Relaxed structures: In0.6875Al0.3125As/In0.9375Al0.0625As0.5P0.5 on In0.75Al0.25As(001)

Each layer is strained to the substrate's lattice, and an alloy is one quasirandom cell.

Bulk In0.6875Al0.3125As, strained in its (001) plane (5 Al, 16 As and 11 In atoms), relaxed in r2SCAN+rVV10:
32
Lattice="8.4584 0 0 0 8.4584 0 0 0 11.8338" pbc="T T T"
In 4.245 4.249 0.651
In 8.443 4.25 0.651
Al 4.246 8.44 0.663
In 8.443 8.437 0.659
As 2.225 0 2.099
As 6.233 8.448 2.127
As 2.116 4.227 2.163
As 6.344 4.235 2.192
In 2.153 2.108 3.699
In 6.306 2.107 3.706
In 2.155 6.349 3.691
In 6.307 6.349 3.699
As 0.002 2.105 5.206
As 8.453 6.353 5.177
As 4.228 2.215 5.323
As 4.24 6.242 5.296
Al 4.245 4.246 6.747
In 8.437 4.245 6.743
In 4.249 8.444 6.734
In 8.435 8.443 6.734
As 2.221 4.331 8.168
As 2.113 8.358 8.228
As 6.341 0.001 8.315
As 6.231 4.23 8.254
In 2.15 2.12 9.615
Al 6.308 2.115 9.618
Al 2.148 6.343 9.613
Al 6.312 6.345 9.616
As 0.001 6.333 10.888
As 8.358 2.123 10.974
As 4.23 6.444 11.002
As 4.331 2.015 11.089

Bulk In0.9375Al0.0625As0.5P0.5, strained in its (001) plane (1 Al, 8 As, 15 In and 8 P atoms), relaxed in r2SCAN+rVV10:
32
Lattice="8.4584 0 0 0 8.4584 0 0 0 11.8552" pbc="T T T"
In 4.25 8.394 0.722
In 0.028 4.248 0.818
In 4.203 4.292 0.77
In 8.436 8.441 0.77
P 2.131 4.247 2.252
As 6.329 4.344 2.337
As 6.327 8.339 2.342
As 2.13 8.448 2.252
In 6.297 2.114 3.749
In 2.164 2.164 3.71
In 2.115 6.301 3.755
Al 6.339 6.337 3.804
P 4.318 6.33 5.122
P 8.367 6.328 5.118
As 0.015 2.128 5.209
P 4.216 2.129 5.213
In 4.245 4.252 6.639
In 0.029 8.389 6.639
In 4.203 8.437 6.594
In 8.442 4.296 6.684
P 6.329 4.246 8.122
P 2.128 4.255 8.094
P 2.13 8.431 8.096
As 6.33 8.446 8.129
In 2.118 2.116 9.531
In 6.342 2.166 9.59
In 2.162 6.341 9.576
In 6.296 6.296 9.63
As 0.009 2.131 11.117
As 4.221 2.129 11.12
As 0.015 6.328 11.087
P 4.213 6.327 11.09

A superlattice of the two layers (8 Al, 36 As, 40 In and 12 P atoms), relaxed in r2SCAN:
96
Lattice="8.4584 0 0 0 8.4584 0 0 0 35.5404" pbc="T T T"
In 4.249 4.25 0.654
In 8.437 4.291 0.685
Al 4.243 8.441 0.656
In 8.449 8.403 0.736
As 6.213 0.006 2.145
As 2.247 8.431 2.128
As 6.333 4.224 2.208
As 2.123 4.256 2.173
In 2.157 2.112 3.683
In 6.303 2.106 3.731
In 2.171 6.347 3.732
In 6.294 6.353 3.697
As 0.011 2.106 5.206
As 8.443 6.355 5.177
As 4.217 2.218 5.329
As 4.253 6.243 5.321
In 8.436 4.247 6.739
In 8.434 8.444 6.735
In 4.248 8.45 6.743
Al 4.246 4.243 6.753
As 6.231 4.228 8.248
As 2.221 4.332 8.162
As 2.112 8.358 8.23
As 6.342 0.003 8.317
In 2.154 2.125 9.609
Al 6.308 2.12 9.61
Al 2.149 6.339 9.606
Al 6.311 6.34 9.607
As 0.001 6.32 10.868
As 8.358 2.136 10.952
As 4.23 6.438 10.995
As 4.336 2.02 11.083
In 8.439 8.438 12.44
In 4.245 4.249 12.489
In 8.442 4.248 12.481
Al 4.25 8.44 12.479
As 2.206 0.012 13.877
As 6.252 8.439 13.923
As 2.111 4.213 13.999
As 6.347 4.241 14.028
In 2.133 2.078 15.524
In 6.327 2.089 15.506
In 2.126 6.375 15.468
In 6.336 6.365 15.527
As 4.214 6.339 17.037
As 0.018 6.36 17.024
As 4.243 2.111 17.09
As 8.447 2.096 17.053
In 0.017 4.244 18.581
In 4.213 4.254 18.612
In 4.252 8.425 18.595
In 8.435 8.441 18.602
P 2.111 4.236 20.049
As 2.119 8.454 20.091
As 6.349 4.34 20.153
As 6.34 8.339 20.184
In 2.149 2.172 21.537
In 6.309 2.118 21.575
In 2.112 6.29 21.562
Al 6.343 6.331 21.626
P 4.316 6.324 22.93
P 8.369 6.324 22.935
As 0.013 2.128 23.043
P 4.216 2.13 23.022
In 4.244 4.25 24.448
In 4.203 8.434 24.404
In 8.442 4.299 24.501
In 0.028 8.382 24.457
P 6.327 4.247 25.927
P 2.129 4.254 25.9
P 2.131 8.43 25.909
As 6.33 8.445 25.945
In 2.115 2.12 27.337
In 6.345 2.173 27.398
In 2.159 6.335 27.381
In 6.299 6.289 27.438
As 4.219 2.139 28.918
As 0.01 2.15 28.928
As 0.017 6.309 28.899
P 4.212 6.316 28.885
In 4.25 8.392 30.347
In 4.196 4.295 30.433
In 8.432 8.442 30.401
In 0.032 4.249 30.52
As 2.131 8.447 31.863
P 2.151 4.249 31.953
As 6.306 4.348 32.017
As 6.323 8.337 31.954
In 2.192 2.124 33.362
In 6.273 2.088 33.383
In 2.134 6.344 33.413
Al 6.32 6.371 33.449
P 8.358 6.359 34.73
As 0.01 2.106 34.8
P 4.326 6.453 34.816
P 4.225 2.009 34.904
